Relaxed structures from a DFT study of SiH3Br adsorbed on Si-terminated C54-TiSi2(111)

They can include metastable forms and reference structures, such as a clean host or a free molecule. Learned potentials proposed many of the starting structures, and made any amorphous part.

A slab (BrH3Si49Ti24), relaxed in rev-vdW-DF2 with the first 30 atoms held:
77
Lattice="11.8869 0 0 -3.2621 11.4608 0 0 0 25" pbc="T T F"
Si 0.07 2.651 6
Si 6.014 2.651 6
Si 2.945 6.471 6
Si 8.889 6.471 6
Si -0.123 10.292 6
Si 5.82 10.292 6
Si 3.042 1.896 6.934
Si 8.986 1.896 6.934
Si -0.026 5.716 6.934
Si 5.917 5.716 6.934
Si 2.849 9.536 6.934
Si 8.792 9.536 6.934
Ti 5.072 0.384 7.256
Ti 11.016 0.384 7.256
Ti 2.004 4.204 7.256
Ti 7.947 4.204 7.256
Ti -1.065 8.024 7.256
Ti 4.879 8.024 7.256
Ti -0.968 3.448 8.19
Ti 4.975 3.448 8.19
Ti 1.907 7.269 8.19
Ti 7.85 7.269 8.19
Ti -1.162 11.089 8.19
Ti 4.782 11.089 8.19
Si 1.062 1.936 8.512
Si 7.005 1.936 8.512
Si 3.937 5.757 8.512
Si 9.88 5.757 8.512
Si 0.868 9.577 8.512
Si 6.812 9.577 8.512
Si 9.923 1.232 9.436
Si 4 1.217 9.453
Si 0.922 5.031 9.457
Si 6.87 5.031 9.459
Si -2.139 8.849 9.46
Si 3.798 8.848 9.458
Si 2.918 3.456 9.726
Si 8.866 3.466 9.734
Si -0.141 7.279 9.742
Si 5.789 7.269 9.727
Si 2.735 11.099 9.736
Si 8.649 11.094 9.727
Si -0.066 2.688 10.532
Si 5.887 2.705 10.544
Si 2.819 6.523 10.545
Si 8.779 6.509 10.544
Si -0.199 10.365 10.523
Si 5.716 10.373 10.52
Ti 2.004 1.196 11.136
Ti 7.922 1.191 11.123
Ti -1.073 4.992 11.143
Ti 4.866 5.005 11.121
Ti 1.803 8.829 11.149
Ti 7.724 8.802 11.107
Ti 4.927 0.46 11.887
Ti 1.865 4.268 11.889
Ti 7.81 4.258 11.9
Ti -1.199 8.084 11.907
Ti 4.726 8.071 11.902
Ti 10.897 0.441 11.966
Si 9.774 2.734 12.249
Si 6.685 6.556 12.247
Si -2.329 10.351 12.183
Si 3.82 2.763 12.271
Si 0.748 6.565 12.262
Si 3.619 10.407 12.276
Si 5.941 10.167 12.847
Si 0.23 2.639 12.924
Si 6.159 2.603 12.904
Si 3.077 6.416 12.91
Si 9.012 6.45 12.907
Si -0.014 10.27 12.893
H 8.644 11.217 13.363
Si 10.417 0.411 14.558
H 9.173 1.089 15.05
H 7.367 10.655 15.411
Br 0.149 1.822 15.621

A slab (BrH3Si49Ti24), relaxed in rev-vdW-DF2 with the first 30 atoms held:
77
Lattice="11.8869 0 0 -3.2621 11.4608 0 0 0 25" pbc="T T F"
Si 0.07 2.651 6
Si 6.014 2.651 6
Si 2.945 6.471 6
Si 8.889 6.471 6
Si -0.123 10.292 6
Si 5.82 10.292 6
Si 3.042 1.896 6.934
Si 8.986 1.896 6.934
Si -0.026 5.716 6.934
Si 5.917 5.716 6.934
Si 2.849 9.536 6.934
Si 8.792 9.536 6.934
Ti 5.072 0.384 7.256
Ti 11.016 0.384 7.256
Ti 2.004 4.204 7.256
Ti 7.947 4.204 7.256
Ti -1.065 8.024 7.256
Ti 4.879 8.024 7.256
Ti -0.968 3.448 8.19
Ti 4.975 3.448 8.19
Ti 1.907 7.269 8.19
Ti 7.85 7.269 8.19
Ti -1.162 11.089 8.19
Ti 4.782 11.089 8.19
Si 1.062 1.936 8.512
Si 7.005 1.936 8.512
Si 3.937 5.757 8.512
Si 9.88 5.757 8.512
Si 0.868 9.577 8.512
Si 6.812 9.577 8.512
Si 3.997 1.21 9.458
Si 9.941 1.211 9.457
Si 0.929 5.031 9.459
Si 6.872 5.032 9.458
Si -2.139 8.851 9.459
Si 3.803 8.851 9.458
Si 2.92 3.453 9.735
Si 8.864 3.452 9.735
Si -0.148 7.273 9.735
Si 5.795 7.273 9.736
Si 2.727 11.093 9.735
Si 8.671 11.093 9.735
Si -0.049 2.703 10.538
Si 5.893 2.705 10.538
Si 2.826 6.523 10.539
Si 8.769 6.522 10.537
Si -0.242 10.343 10.539
Si 5.7 10.341 10.538
Ti 1.993 1.185 11.128
Ti 7.935 1.182 11.123
Ti -1.076 5.004 11.128
Ti 4.866 5.006 11.126
Ti 1.799 8.825 11.128
Ti 7.742 8.824 11.129
Ti 4.924 0.449 11.898
Ti 10.87 0.45 11.898
Ti 1.858 4.269 11.901
Ti 7.797 4.27 11.899
Ti -1.21 8.091 11.9
Ti 4.73 8.092 11.901
Si 3.813 2.753 12.263
Si 9.748 2.751 12.254
Si 0.739 6.571 12.263
Si 6.679 6.572 12.265
Si -2.329 10.392 12.262
Si 3.612 10.394 12.264
Si 0.198 2.606 12.898
Si 6.152 2.592 12.899
Si 3.075 6.427 12.898
Si 9.014 6.433 12.895
Si 0.006 10.248 12.899
Si 5.945 10.257 12.898
H 8.014 4.299 15.495
H 10.221 3.243 15.599
Br 7.9 1.273 15.848
Si 8.851 3.276 16.178
H 8.9 3.517 17.645

A slab (BrH3Si49Ti24), relaxed in rev-vdW-DF2 with the first 30 atoms held:
77
Lattice="11.8869 0 0 -3.2621 11.4608 0 0 0 25" pbc="T T F"
Si 0.07 2.651 6
Si 6.014 2.651 6
Si 2.945 6.471 6
Si 8.889 6.471 6
Si -0.123 10.292 6
Si 5.82 10.292 6
Si 3.042 1.896 6.934
Si 8.986 1.896 6.934
Si -0.026 5.716 6.934
Si 5.917 5.716 6.934
Si 2.849 9.536 6.934
Si 8.792 9.536 6.934
Ti 5.072 0.384 7.256
Ti 11.016 0.384 7.256
Ti 2.004 4.204 7.256
Ti 7.947 4.204 7.256
Ti -1.065 8.024 7.256
Ti 4.879 8.024 7.256
Ti -0.968 3.448 8.19
Ti 4.975 3.448 8.19
Ti 1.907 7.269 8.19
Ti 7.85 7.269 8.19
Ti -1.162 11.089 8.19
Ti 4.782 11.089 8.19
Si 1.062 1.936 8.512
Si 7.005 1.936 8.512
Si 3.937 5.757 8.512
Si 9.88 5.757 8.512
Si 0.868 9.577 8.512
Si 6.812 9.577 8.512
Si 3.989 1.211 9.451
Si 9.937 1.2 9.458
Si 0.932 5.023 9.451
Si 6.883 5.028 9.458
Si -2.127 8.845 9.455
Si 3.807 8.861 9.458
Si 8.874 3.448 9.728
Si 2.915 3.451 9.72
Si -0.132 7.264 9.724
Si 2.722 11.097 9.705
Si 8.675 11.082 9.74
Si 5.79 7.272 9.753
Si -0.059 2.687 10.54
Si 5.899 2.693 10.541
Si 8.803 6.511 10.512
Si -0.258 10.345 10.532
Si 2.833 6.558 10.62
Si 5.705 10.32 10.627
Ti 1.99 1.177 11.133
Ti 7.926 1.179 11.106
Ti -1.059 5.001 11.131
Ti 4.874 5.005 11.106
Ti 7.774 8.798 11.11
Ti 1.776 8.851 11.064
Ti 4.948 0.43 11.885
Ti 10.864 0.413 11.901
Ti 1.862 4.248 11.89
Ti 7.827 4.248 11.897
Ti -1.15 8.069 11.893
Ti 4.734 8.031 11.961
Si 3.837 2.727 12.21
Si 9.772 2.729 12.245
Si 0.909 6.572 12.237
Si 3.674 10.378 12.238
Si -2.334 10.354 12.289
Si 6.642 6.471 12.408
Si 9.048 6.413 12.85
Si 0.217 2.576 12.9
Si 6.16 2.61 12.907
Si 0.023 10.245 12.883
Si 5.971 10.227 13.062
Si 3.369 5.936 13.162
H 3.509 7.51 13.382
Si 6.222 8.133 14.219
H 7.647 8.286 14.647
Br 3.825 5.292 15.317
H 5.397 7.902 15.448

A slab (BrH3Si49Ti24), relaxed in rev-vdW-DF2 with the first 30 atoms held:
77
Lattice="11.8869 0 0 -3.2621 11.4608 0 0 0 25" pbc="T T F"
Si 0.07 2.651 6
Si 6.014 2.651 6
Si 2.945 6.471 6
Si 8.889 6.471 6
Si -0.123 10.292 6
Si 5.82 10.292 6
Si 3.042 1.896 6.934
Si 8.986 1.896 6.934
Si -0.026 5.716 6.934
Si 5.917 5.716 6.934
Si 2.849 9.536 6.934
Si 8.792 9.536 6.934
Ti 5.072 0.384 7.256
Ti 11.016 0.384 7.256
Ti 2.004 4.204 7.256
Ti 7.947 4.204 7.256
Ti -1.065 8.024 7.256
Ti 4.879 8.024 7.256
Ti -0.968 3.448 8.19
Ti 4.975 3.448 8.19
Ti 1.907 7.269 8.19
Ti 7.85 7.269 8.19
Ti -1.162 11.089 8.19
Ti 4.782 11.089 8.19
Si 1.062 1.936 8.512
Si 7.005 1.936 8.512
Si 3.937 5.757 8.512
Si 9.88 5.757 8.512
Si 0.868 9.577 8.512
Si 6.812 9.577 8.512
Si 3.997 1.211 9.459
Si 9.94 1.211 9.457
Si 0.93 5.031 9.457
Si 6.872 5.031 9.459
Si -2.139 8.852 9.458
Si 3.804 8.851 9.459
Si 2.92 3.453 9.735
Si 8.864 3.452 9.734
Si -0.148 7.273 9.736
Si 5.795 7.273 9.736
Si 2.726 11.093 9.735
Si 8.67 11.094 9.735
Si -0.049 2.701 10.537
Si 5.894 2.703 10.535
Si 2.826 6.522 10.539
Si 8.768 6.525 10.539
Si -0.243 10.343 10.539
Si 5.701 10.344 10.539
Ti 1.992 1.184 11.128
Ti 7.935 1.184 11.127
Ti -1.076 5.004 11.123
Ti 4.868 5.005 11.13
Ti 1.799 8.824 11.128
Ti 7.742 8.826 11.127
Ti 4.924 0.449 11.9
Ti 10.869 0.452 11.899
Ti 1.856 4.271 11.898
Ti 7.799 4.271 11.897
Ti -1.214 8.091 11.899
Ti 4.733 8.091 11.901
Si 3.803 2.751 12.262
Si 9.749 2.754 12.253
Si 0.734 6.571 12.266
Si 6.687 6.574 12.264
Si -2.331 10.393 12.263
Si 3.613 10.392 12.263
Si 0.195 2.615 12.897
Si 6.138 2.607 12.891
Si 3.071 6.43 12.898
Si 9.028 6.419 12.9
Si 0.004 10.247 12.899
Si 5.948 10.252 12.9
H 9.339 2.184 15.464
H 7.83 4.111 15.543
Br -1.116 4.854 15.851
Si 9.031 3.471 16.145
H 8.854 3.271 17.608

A slab (BrH3Si49Ti24), relaxed in rev-vdW-DF2 with the first 30 atoms held:
77
Lattice="11.8869 0 0 -3.2621 11.4608 0 0 0 25" pbc="T T F"
Si 0.07 2.651 6
Si 6.014 2.651 6
Si 2.945 6.471 6
Si 8.889 6.471 6
Si -0.123 10.292 6
Si 5.82 10.292 6
Si 3.042 1.896 6.934
Si 8.986 1.896 6.934
Si -0.026 5.716 6.934
Si 5.917 5.716 6.934
Si 2.849 9.536 6.934
Si 8.792 9.536 6.934
Ti 5.072 0.384 7.256
Ti 11.016 0.384 7.256
Ti 2.004 4.204 7.256
Ti 7.947 4.204 7.256
Ti -1.065 8.024 7.256
Ti 4.879 8.024 7.256
Ti -0.968 3.448 8.19
Ti 4.975 3.448 8.19
Ti 1.907 7.269 8.19
Ti 7.85 7.269 8.19
Ti -1.162 11.089 8.19
Ti 4.782 11.089 8.19
Si 1.062 1.936 8.512
Si 7.005 1.936 8.512
Si 3.937 5.757 8.512
Si 9.88 5.757 8.512
Si 0.868 9.577 8.512
Si 6.812 9.577 8.512
Si 3.978 1.232 9.448
Si 0.922 5.027 9.448
Si 9.916 1.216 9.503
Si 6.874 5.041 9.464
Si -2.136 8.849 9.453
Si 3.798 8.857 9.453
Si 2.921 3.464 9.743
Si 8.88 3.456 9.745
Si -0.152 7.27 9.726
Si 5.793 7.276 9.723
Si 2.718 11.114 9.748
Si 8.668 11.094 9.732
Si -0.066 2.695 10.548
Si 5.902 2.687 10.513
Si 2.814 6.506 10.541
Si 8.776 6.531 10.54
Si -0.236 10.358 10.528
Si 5.71 10.396 10.525
Ti 1.97 1.18 11.117
Ti -1.071 5.015 11.115
Ti 4.856 5.003 11.131
Ti 1.778 8.804 11.107
Ti 7.741 8.832 11.11
Ti 7.898 1.216 11.458
Ti 10.885 0.448 11.905
Ti 1.827 4.272 11.884
Ti 7.85 4.316 11.868
Ti 4.756 8.046 11.888
Ti -1.198 8.093 11.895
Ti 4.972 0.467 12.009
Si 3.628 10.267 12.125
Si 6.709 6.566 12.237
Si 3.73 2.745 12.298
Si 9.793 2.797 12.295
Si 0.748 6.57 12.259
Si -2.326 10.389 12.259
Si 0.23 2.585 12.913
Si 5.998 2.959 12.858
Si 3.079 6.421 12.902
Si 9.045 6.448 12.906
Si 6.013 10.149 12.868
Si 0.003 10.247 12.871
H 8.1 1.137 13.43
H 5.053 0.254 13.86
Si 6.65 0.728 13.987
H 6.502 1.836 15.003
Br 3.965 10.515 15.49
